Relaxed structures from a DFT study of the aqueous cleavage of the W-O bond of WO2(OH)-OWO2OH (a cluster model of WO3) by HF; 3 further explicit waters

They can include metastable forms and fragments. Learned potentials proposed many of the starting structures.

The reactants' complex (1 F, 9 H, 10 O and 2 W atoms, singlet), relaxed in B3LYP-D4 in a continuum of water:
22
pbc="F F F"
O -1.821 2.525 -1.01
W -1.228 0.912 -0.849
O -2.02 0.299 0.587
O -2.294 0.157 -2.259
O 0.521 1.342 -0.027
W 1.772 0.914 1.261
O 3.063 2.072 1.272
O 0.985 0.909 2.824
O 2.483 -0.783 0.944
F 0.522 -2.434 1.123
O -0.257 -1.172 -1.056
O -0.887 -1.056 2.5
O 0.222 1.121 -2.626
H -2.207 -0.799 -2.408
H 1.818 -1.537 1.045
H 0.48 -1.229 -1.685
H -1.437 -0.568 1.806
H 0.025 -1.671 -0.242
H -0.261 -1.725 1.927
H -0.269 -0.358 2.849
H -0.181 1.348 -3.481
H 0.968 1.731 -2.496

The products' complex (1 F, 9 H, 10 O and 2 W atoms, singlet), relaxed in B3LYP-D4 in a continuum of water:
22
pbc="F F F"
O -0.954 2.79 0.159
W -1.409 1.614 -1.213
O -2.451 0.197 -0.612
O -2.356 2.488 -2.368
O 0.04 1.025 -1.999
W 1.752 0.484 1.442
O 3.309 0.423 2.178
O 1.078 2.074 1.721
O 2.297 0.706 -0.365
F 0.729 -0.343 2.869
O 0.87 -1.254 0.592
O 0.723 -1.688 -1.963
O -1.702 -1.704 1.096
H -2.145 -0.528 0.012
H 0.475 -0.78 -2.236
H 1.585 0.844 -1.033
H -0.047 -1.498 0.902
H 0.895 -1.427 -0.407
H -2.026 -1.525 1.995
H 1.564 -1.871 -2.411
H -2.034 -2.589 0.871
H -0.193 2.563 0.772

An intermediate (1 F, 9 H, 10 O and 2 W atoms, singlet), relaxed in B3LYP-D4 in a continuum of water:
22
pbc="F F F"
O -1.354 -2.591 -0.602
W -1.384 -1.578 0.964
O -1.975 -2.599 2.234
O -2.472 -0.224 0.795
O 0.306 -0.958 1.401
W 1.988 -0.171 0.786
O 2.907 -0.465 2.224
O 2.497 -1.416 -0.3
O 0.696 0.622 -0.925
F 3.08 1.266 0.118
O 0.998 1.636 1.796
O -0.49 -1.168 -2.649
O -1.17 2.148 0.334
H -1.665 2.964 0.166
H -0.021 1.252 -0.674
H 0.294 -0.038 -1.541
H 1.57 2.41 1.921
H 0.163 1.966 1.364
H 0.118 -1.625 -3.253
H -1.158 -0.752 -3.218
H -1.825 1.435 0.509
H -1.103 -2.114 -1.451

An intermediate (1 F, 9 H, 10 O and 2 W atoms, singlet), relaxed in B3LYP-D4 in a continuum of water:
22
pbc="F F F"
O 0.545 -1.295 2.702
W -0.81 -1.8 1.482
O -0.173 -2.518 0.018
O -1.472 -3.131 2.362
O -0.145 0.258 0.521
W 1.62 0.995 0.073
O 2.406 0.328 1.473
O 1.342 2.651 0.476
O 0.596 1.449 -1.938
F 3.134 1.239 -1.082
O 1.817 -1.025 -0.975
O -1.935 1.609 -1.029
O -2.415 -0.799 1.185
H -3.241 -1.184 1.523
H 1.092 -1.662 -0.74
H 0.694 0.79 -2.645
H -0.378 1.591 -1.827
H -0.92 0.697 0.084
H -2.687 1.137 -1.42
H -2.292 2.454 -0.71
H 1.932 -1.058 -1.938
H 1.291 -0.724 2.404
